Relaxed structures: amorphous Ge32As27Te27Se14

A learned potential made each cell by melting and quenching, and DFT then relaxed it at 0 K.

A cell of the glass, with its volume free (As26Ge31Se14Te26), relaxed in r2SCAN+rVV10:
97
Lattice="14.0536 0 0 0 14.0536 0 0 0 14.0536" pbc="T T T"
Te 3.348 1.756 0.045
Ge 13.552 5.415 0.067
Se 13.12 7.788 0.392
As 2.81 8.581 0.428
Se 5.714 10.992 0.538
Ge 5.438 3.22 0.643
Ge 8.082 5.957 0.665
Se 9.38 11.057 0.722
Ge 12.43 2.165 1.174
As 11.545 4.5 1.219
Te 10.357 0.495 1.296
Ge 11.786 10.714 1.312
Te 1.543 4.916 1.628
Se 5.972 6.771 1.738
Se 9.827 7.462 1.731
Ge 6.182 9.125 1.99
Ge 8.592 9.457 2.202
Te 1.999 10.37 2.172
As 13.932 13.45 2.537
As 11.577 12.757 2.806
As 13.984 1.806 2.995
Ge 6.161 3.005 3.008
As 8.511 3.913 3.089
Te 3.16 0.494 3.281
As 0.306 6.49 3.314
Te 6.826 0.512 3.498
Ge 9.218 1.561 3.526
As 12.224 5.161 3.527
As 11.599 9.581 3.816
As 4.29 12.324 4.225
Se 4.548 4.133 4.344
As 2.759 9.035 4.265
Ge 10.529 7.179 4.395
Te 5.412 9.426 4.479
Te 9.152 10.047 4.669
Ge 0.431 12.357 4.704
Ge 12.701 3.036 4.894
Ge 3.282 2.256 5.208
Se 8.786 4.679 5.332
Te 10.811 1.006 5.516
Te 1.547 5.918 5.528
As 2.469 11.185 5.483
As 12.595 10.994 5.631
Ge 1.008 3.369 5.919
Te 0.047 8.964 6.274
As 5.538 13.029 6.296
Te 0.546 0.114 6.606
Te 6.427 6.587 6.56
As 4.716 1.23 6.924
As 7.941 3.034 6.97
Ge 11.897 4.132 7.247
Te 10.881 6.616 7.47
Te 7.185 9.832 7.74
Se 3.375 8.269 7.845
Te 8.607 13.355 7.923
As 4.049 11.873 8.049
Ge 2.876 14.045 7.95
Te 4.005 4.298 8.286
As 6.67 4.686 8.34
Te 10.987 10.546 8.425
Te 0.209 3.725 8.453
Ge 12.675 8.44 8.481
Ge 9.912 3.203 8.552
As 5.655 7.935 8.673
Ge 10.172 0.837 9.395
Te 12.729 0.187 9.524
Te 0.718 10.977 9.553
Ge 7.373 11.673 9.554
Ge 2.657 9.274 9.877
Se 2.349 0.903 10.104
Ge 13.169 6.344 10.095
Ge 8.986 7.048 10.081
Te 6.463 1.7 10.168
Ge 4.003 2.628 10.296
As 5.09 12.299 10.319
Ge 9.527 4.599 10.585
As 4.757 9.91 11.047
Ge 10.695 10.33 10.977
Te 1.645 7.104 11.169
As 5.806 5.545 11.597
Se 8.449 10.931 11.56
Ge 7.441 3.655 11.655
Te 11.058 7.79 11.659
Se 9.668 0.491 11.758
As 13.537 4.442 11.876
Ge 11.978 13.963 11.947
Se 11.279 3.625 12.021
Ge 0.32 10.951 12.138
As 2.924 3.608 12.29
Te 7.417 7.438 12.439
As 12.071 11.612 12.697
Ge 0.81 8.665 13.12
Se 13.539 1.166 13.334
Ge 3.813 10.436 13.253
Te 2.117 12.468 13.254
As 4.411 5.206 13.551
Se 7.535 2.539 13.774

A cell of the glass, with its volume free (As28Ge33Se14Te28), relaxed in r2SCAN+rVV10:
103
Lattice="14.5528 0 0 0 14.5528 0 0 0 14.5528" pbc="T T T"
Ge 9.454 13.257 0.106
Ge 5.105 2.944 0.618
Te 5.167 0.333 0.736
Se 3.192 11.365 0.804
Ge 2.745 3.432 1.007
Te 0.105 13.94 1.014
Ge 12.627 1.017 1.139
Te 2.292 5.985 1.229
As 13.098 3.425 1.627
As 12.172 7.677 1.652
As 9.732 7.978 1.714
Ge 9.804 10.453 1.841
As 14.535 10.65 2.045
Te 7.788 12.054 1.979
Te 6.398 4.63 2.109
As 10.879 14.174 2.185
As 10.895 4.135 2.515
Se 1.927 1.958 2.684
Ge 2.359 9.925 2.762
Ge 4.257 5.89 3.014
As 9.244 1 3.381
As 0.06 12.724 3.36
As 13.193 9.166 3.475
As 11.906 6.135 3.65
Se 5.256 7.939 3.742
As 11.345 10.688 3.799
Ge 12.219 13.068 3.936
As 9.637 7.076 4.053
Te 3.343 12.068 4.111
Se 5.51 1.783 4.376
Ge 3.216 2.422 4.632
As 10.472 2.821 4.569
As 12.655 1.704 4.945
Ge 3.189 4.834 4.997
Te 0.56 5.014 4.969
Ge 10.185 9.14 5.303
Te 7.785 10.043 5.258
Ge 9.505 14.305 5.467
Te 1.77 8.657 5.734
Ge 4.305 7.948 5.998
Te 1.565 0.977 6.069
As 11.871 14.174 6.141
Ge 2.139 11.227 6.156
Ge 8.243 12.348 6.334
Se 5.925 12.904 6.332
Ge 5.857 0.729 6.456
Te 6.707 5.257 6.73
Ge 13.718 6.864 6.728
Se 14.447 11.992 6.701
Te 11.614 5.12 6.838
Te 8.319 1.487 7.127
Ge 13.024 2.929 7.111
As 4.146 5.708 7.07
As 0.878 3.737 7.486
Te 11.354 9.176 7.599
Te 5.445 9.177 8.071
Se 3.095 11.663 8.307
As 4.633 1.502 8.413
Ge 7.302 7.235 8.399
Ge 2.393 0.334 8.568
Te 9.213 12.21 8.746
Se 0.311 5.893 8.815
Ge 2.202 7.735 8.805
Te 12.02 1.435 8.914
Ge 0.769 11.546 8.877
Ge 9.731 7.638 9.11
Ge 7.969 14.446 9.298
Se 0.166 9.275 9.582
As 5.532 14.132 9.676
Se 1.241 2.241 9.878
As 10.499 5.353 10.133
Te 8.173 3.55 10.46
Se 6.74 6.393 10.589
Te 12.925 3.87 10.816
As 9.26 1.189 10.903
As 4.877 3.259 10.919
Te 14.502 12.777 10.978
Ge 5.782 8.656 11.07
As 2.472 3.731 11.335
Te 9.647 9.107 11.251
Te 3.273 7.462 11.378
Se 4.322 11.531 11.46
Ge 5.184 0.944 11.727
As 12.913 7.211 11.816
Ge 0.466 10.305 11.815
Ge 2.846 9.896 12.28
Te 7.9 12.63 12.291
Ge 10.427 6.714 12.369
Ge 7.522 0.713 12.559
As 11.179 2.891 12.667
As 14.02 5.282 12.838
Ge 8.016 4.554 13.04
Te 12.337 0.616 13.139
Se 5.363 4.301 13.139
Ge 3.396 14.458 13.261
Te 1.731 2.208 13.43
Te 13.681 8.989 13.587
Ge 5.691 11.81 13.66
Te 6.167 9.076 13.881
As 12.119 4.613 14.247
Te 8.584 2.259 14.461
As 3.522 9.194 14.516
Se 10.926 11.231 14.491

A cell of the glass, with its volume free (As26Ge31Se14Te26), relaxed in r2SCAN+rVV10:
97
Lattice="14.1775 0 0 0 14.1775 0 0 0 14.1775" pbc="T T T"
Ge 3.883 9.524 0.122
Se 13.594 13.292 0.194
Se 3.22 0.014 0.374
Ge 1.584 12.43 0.352
Ge 11.3 7.746 0.506
Te 13.545 6.367 0.571
Te 10.777 1.765 0.848
Se 5.168 5.161 0.8
Se 8.354 8.794 0.906
Te 1.411 3.509 1.155
Ge 9.672 10.825 1.202
As 5.177 11.326 1.185
Ge 6.013 3 1.417
Te 2.067 8.636 1.977
Te 12.077 10.207 1.997
Ge 2.481 1.382 2.204
As 7.22 13.67 2.197
Ge 6.801 9.908 2.383
Se 8.002 3.52 2.554
As 1.523 11.225 2.552
Ge 8.929 1.298 2.656
As 4.357 6.114 2.837
Te 10.03 6.635 2.778
Ge 13.501 5.835 3.094
Ge 4.597 2.17 3.206
As 3.851 11.727 3.238
As 8.436 11.688 3.196
As 13.361 1.879 3.429
As 1.502 4.816 3.51
As 11.43 4.553 3.557
As 1.004 0.213 3.8
As 5.917 8.095 3.877
Ge 3.814 9.353 3.943
Ge 11.213 8.812 4.174
Te 6.046 0.361 4.415
Te 4.84 4.306 4.725
Te 13.648 7.81 4.72
Se 9.508 1.349 4.981
As 0.289 3.41 5.093
Ge 11.877 1.158 5.278
As 1.952 1.625 5.664
Te 8.553 9.475 5.824
As 6.284 10.809 5.796
Te 11.508 12.79 5.842
Te 13.806 11.158 5.944
As 11.237 5.185 5.984
Se 2.619 9.072 6.006
Te 8.578 5.043 6.064
Se 3.442 12.631 6.465
As 7.209 12.681 7.118
Ge 4.668 9.561 7.237
As 0.279 0.746 7.253
Te 11.947 2.964 7.275
Te 5.448 7.005 7.348
Ge 8.042 7.338 7.317
Ge 1.187 12.672 7.347
Te 5.426 1.876 7.703
Ge 5.072 13.499 8.045
Te 1.872 4.447 8.178
Se 11.68 8.008 8.405
Ge 3.346 2.509 9.129
Ge 9.658 4.544 9.09
Te 1.115 8.205 9.128
Ge 11.418 14.041 9.145
Ge 9.666 7.058 9.21
Se 9.224 1.108 9.257
Te 10.457 11.282 9.278
Ge 7.854 11.646 9.261
Ge 1.505 0.842 9.388
As 6.809 9.468 9.501
As 4.487 10.192 9.653
As 2.782 6.329 9.877
Te 1.075 12.448 9.933
As 4.626 12.661 10.328
Ge 13.042 7.359 10.42
Te 7.404 4.453 10.632
Se 0.315 2.147 10.983
As 6.986 13.081 11.031
Te 11.567 4.372 11.15
Ge 10.093 2.039 11.261
Se 4.198 2.862 11.278
As 9.255 7.969 11.537
Se 11.537 0.165 11.739
Ge 10.599 10.049 11.708
Ge 7.123 9.214 11.903
Se 12.819 9.437 12.022
Te 1.607 5.848 12.144
Ge 2.104 3.206 12.493
Te 5.064 7.795 12.679
Te 2.337 10.787 12.657
Ge 10.297 6.009 12.927
As 7.253 11.498 12.918
As 8.072 4.922 13.1
Ge 13.276 1.321 13.167
As 9.679 11.892 13.154
Ge 8.865 2.599 13.328
Te 6.536 1.441 13.553

A cell of the glass, with its volume free (As28Ge33Se14Te28), relaxed in r2SCAN+rVV10:
103
Lattice="14.4166 0 0 0 14.4166 0 0 0 14.4166" pbc="T T T"
Te 13.71 10.379 0.041
Ge 7.793 10.496 0.089
Ge 0.376 12.72 0.254
Te 9.455 8.535 0.358
Se 2.281 5.082 0.622
Te 5.374 9.791 0.895
Se 6.173 3.037 0.988
Ge 11.628 4.206 0.987
Ge 8.731 12.589 1.013
Te 2.868 12.399 1.057
Ge 8.32 4.009 1.288
Te 10.025 2.162 1.94
Te 13.354 14.038 2.032
Te 2.859 1.747 2.276
Se 13.491 3.504 2.519
Ge 0.756 5.174 2.516
As 13.958 7.307 2.847
Te 1.808 8.614 3.075
Ge 4.223 4.385 3.172
Ge 1.124 0.069 3.343
Te 6.093 6.603 3.25
Te 10.288 6.843 3.397
Se 5.919 14.07 3.387
As 8.179 5.143 3.487
Te 11.493 11.504 3.493
Ge 8.988 12.141 3.477
As 2.374 12.359 3.642
As 0.47 10.771 3.694
As 7.618 10.068 3.865
Ge 4.277 1.048 4.338
Se 2.168 5.088 4.446
As 8.982 14.109 5.011
Ge 9.606 9.041 5.128
Te 0.337 1.798 5.242
As 12.243 0.899 5.323
Se 5.222 3.088 5.327
As 11.55 5.512 5.311
As 13.699 6.786 5.308
Ge 6.754 13.373 5.534
As 12.757 9.045 5.74
Ge 12.137 12.838 5.743
As 3.995 10.633 5.77
Ge 6.473 10.962 5.842
Te 4.144 8.098 6.024
As 0.56 10.126 6.102
As 3.536 14.094 6.238
Se 8.363 7.491 6.608
As 14.279 12.332 6.887
Te 9.931 12.816 7.107
Ge 2.233 1.493 7.17
As 3.597 3.623 7.191
Te 9.397 2.984 7.281
Ge 10.453 6.625 7.313
As 5.681 0.053 7.427
Ge 11.818 2.004 7.567
Se 13.576 3.662 7.752
Ge 12.039 8.421 8.004
As 3.253 11.354 8.093
Ge 5.453 8.588 8.233
As 7.138 10.491 8.181
Te 5.762 5.93 8.491
Ge 5.442 12.325 8.72
Se 4.92 2.772 9.014
As 10.086 4.827 9.012
As 11.249 10.518 9.041
Te 13.546 11.757 9.322
Te 1.56 0.591 9.446
Te 13.968 7.388 9.376
Se 3.533 9.4 9.454
Se 2.026 5.088 9.564
Se 12.056 1.172 9.779
Ge 14.125 2.46 9.836
Ge 7.876 5.506 9.993
Ge 4.222 4.637 10.597
Te 8.887 14.397 10.633
Se 10.234 7.643 10.849
As 5.065 13.628 10.819
As 7.852 7.737 11.07
Ge 0.508 4.378 11.327
As 11.126 9.805 11.413
Ge 12.509 5.133 11.535
Ge 13.275 8.55 11.618
Te 7.478 3.612 11.894
Ge 7.149 13.091 11.944
As 4.448 7.805 12.029
As 7.438 10.664 12.07
Te 3.438 12.115 12.142
As 0.725 9.986 12.286
Te 0.276 14.175 12.52
Se 3.767 2.578 12.723
Ge 5.084 10.118 12.658
Te 12.212 2.788 13.122
Te 2.086 7.884 13.2
Ge 9.512 0.917 13.267
Ge 1.591 3.382 13.362
Ge 5.306 4.37 13.521
As 9.136 4.949 13.515
Ge 7.8 7.01 13.463
Te 12.943 6.844 13.588
Te 10.823 13.034 13.985
As 5.42 7.009 14.275
Te 6.963 14.214 14.343
Ge 14.379 1.714 14.387

A cell of the glass, with its volume free (As26Ge31Se14Te26), relaxed in r2SCAN+rVV10:
97
Lattice="14.1693 0 0 0 14.1693 0 0 0 14.1693" pbc="T T T"
Te 1.628 0.155 0.015
Ge 11.271 6.472 0.014
Se 12.063 1.782 0.41
As 11.197 8.905 0.464
Ge 2.931 2.465 0.942
As 7.356 8.432 0.904
Ge 3.354 7.906 1.041
Te 4.495 11.706 0.99
As 0.755 10.593 1.148
Te 5.522 4.895 1.377
Se 12.427 12.42 1.807
Te 12.19 5.022 1.998
Ge 6.769 10.579 1.971
Ge 9.571 4.597 2.053
As 8.663 2.225 2.176
As 13.622 8.797 2.235
As 2.882 9.995 2.22
As 10.39 13.701 2.244
Se 4.606 1.159 2.582
Ge 14.09 0.245 2.756
Ge 6.362 2.9 2.902
Te 2.25 6.313 2.869
Ge 8.618 12.01 2.894
Ge 12.304 10.509 3.388
Se 8.696 6.104 3.696
Te 2.051 13.033 3.74
Te 9.81 9.869 3.867
Se 5.996 9.624 3.996
Te 0.921 2.903 4.112
Ge 1.048 8.481 4.255
Ge 2.918 1.217 4.476
Te 7.14 13.458 4.476
Te 10.672 0.182 4.809
Ge 5.07 11.781 4.87
Ge 13.168 13.544 4.952
Ge 12.523 5.126 5.138
Se 12.761 7.635 5.248
Te 4.337 6.046 5.407
Te 6.464 3.488 5.487
Ge 10.055 5.34 5.538
As 13.415 11.134 5.464
As 1.861 6.469 6.228
Te 9.021 3.05 6.349
Ge 1.098 4.114 6.483
As 3.917 1.078 6.746
Te 3.482 9.48 6.745
As 11.258 11.01 6.66
Ge 11.713 8.583 7.237
As 5.526 10.978 7.286
Te 13.933 0.19 7.385
As 7.349 9.29 7.438
Ge 2.356 13.294 7.452
Te 9.741 6.897 7.645
Te 12.976 4.264 7.681
As 5.806 5.84 7.687
As 8.365 12.89 7.662
As 2.886 3.051 7.901
Ge 12.223 12.514 8.468
As 1.799 6.604 8.672
Te 0.552 10.256 8.796
Te 6.44 0.044 8.936
Te 10.306 0.085 8.879
Ge 3.787 5.245 8.87
As 8.701 10.717 8.927
As 5.913 7.934 9.074
As 13.062 8.257 9.255
Ge 3.083 8.777 9.307
Ge 4.911 12.074 9.504
As 1.534 2.299 9.815
Te 2.603 14.072 10.06
As 11.584 9.802 10.609
As 13.204 11.66 10.578
Te 7.486 6.725 10.921
Te 6.875 10.84 10.993
Se 12.942 1.276 11.144
As 6.306 4.352 11.051
As 4.08 5.393 11.282
Ge 2.751 3.369 11.697
Ge 8.053 13.46 11.676
Te 2.513 10.894 11.917
Se 9.252 2.04 12.027
Se 12.4 6.431 12.084
Ge 11.159 0.685 12.635
Ge 12.625 8.791 12.575
Te 10.419 12.386 12.812
Ge 4.865 10.248 12.939
Se 4.34 1.956 12.975
Ge 14.041 1.795 13.217
Se 0.924 3.96 13.16
Te 8.98 9.229 13.152
Ge 0.837 9.385 13.197
Ge 6.179 3.57 13.4
Se 1.793 7.247 13.499
As 5.33 7.901 13.718
Ge 7.896 1.884 14.015
Se 6.971 13.872 13.972
Se 9.066 5.525 14.071

A cell of the glass, with its volume free (As28Ge33Se14Te28), relaxed in r2SCAN+rVV10:
103
Lattice="14.5324 0 0 0 14.5324 0 0 0 14.5324" pbc="T T T"
As 7.332 13.692 0.284
As 8.712 5.076 0.398
Te 11.474 12.312 0.436
As 0.358 4.878 0.478
Ge 9.421 8.108 0.537
Ge 4 11.692 0.722
Ge 3.18 8.174 0.842
As 11.064 1.104 1.195
Te 4.554 4.69 1.385
Se 8.548 10.149 1.629
As 2.963 13.827 1.577
Ge 6.459 9.062 1.678
As 12.506 2.891 2.152
Ge 12.962 7.091 2.339
Te 0.781 12.369 2.313
As 14.121 9.27 2.409
As 8.097 12.886 2.511
As 14.384 1.297 2.553
Te 2.111 2.54 2.681
As 8.145 4.249 2.683
As 4.621 10.329 2.675
Ge 9.449 2.151 2.8
Se 1.585 7.991 2.756
Te 10.54 7.712 3.139
As 5.614 1.433 3.165
Ge 4.395 6.63 3.233
Se 6.775 7.296 3.188
Ge 5.935 12.224 3.5
Ge 7.832 0.501 3.627
As 4.217 14.001 3.754
Te 13.827 5.472 4.217
As 11.408 2.197 4.263
As 9.396 5.651 4.307
As 13.835 9.376 4.86
Se 12.487 11.372 4.863
As 0.065 12.691 4.862
Ge 11.497 4.504 4.998
As 1.452 10.635 5.159
Ge 5.521 2.704 5.315
Ge 2.008 3.718 5.433
Te 4.665 5.168 5.469
Se 14.446 1.994 5.744
Ge 6.416 11.722 5.881
Ge 1.644 0.202 6.004
Te 9.025 10.945 5.973
Ge 8.077 0.266 6.096
Te 7.854 2.822 6.623
As 4.929 10.062 6.945
Te 3.605 1.986 6.965
Te 7.552 7.177 6.992
Se 6.105 13.806 7.012
Te 12.051 14.427 7.028
Ge 9.739 13.303 7.25
Te 11.713 4.389 7.586
Ge 13.77 6.327 7.629
Ge 1.385 10.532 7.617
Te 1.364 4.709 8.117
Ge 14.069 2.638 8.18
Te 3.545 11.838 8.331
Se 1.798 8.27 8.383
Te 11.013 8.572 8.383
Ge 6.606 9.038 8.442
As 13.674 10.938 8.548
Ge 8.888 10.218 8.604
Te 1.275 0.045 8.708
Ge 13.507 13.368 8.954
Ge 6.367 5.864 9.168
Se 9.343 12.485 9.433
Te 6.292 2.021 10.048
As 8.733 5.141 10.05
Te 13.438 5.95 10.433
Se 5.776 8.015 10.354
As 2.048 9.001 10.673
Ge 11.474 7.721 10.793
Ge 0.005 10.434 10.778
Te 1.407 2.875 11.422
Te 12.848 13.707 11.493
Ge 7.501 3.745 11.647
Te 5.598 12.579 11.598
Ge 4.94 0.588 11.736
Te 9.745 0.283 11.777
Te 9.204 7.005 11.816
Ge 0.781 7.231 11.891
Te 0.772 12.496 12.096
As 12.582 9.453 12.179
Se 5.562 5.002 12.301
As 2.567 0.751 12.437
Se 9.082 10.829 12.36
Se 12.007 3.5 12.484
Ge 14.215 3.036 13.406
Ge 9.356 12.907 13.545
Ge 10.45 2.07 13.567
Te 2.363 5.898 13.578
As 14.104 8.331 13.722
As 8.182 2.899 13.875
Ge 10.799 10.022 13.879
Se 6.147 8.178 13.985
As 6.121 11.699 13.972
Te 4.514 1.44 14.142
Se 2.461 10.215 14.121
Ge 6.357 5.821 14.416
Te 14.294 0.673 14.507
As 12.887 6.301 14.489
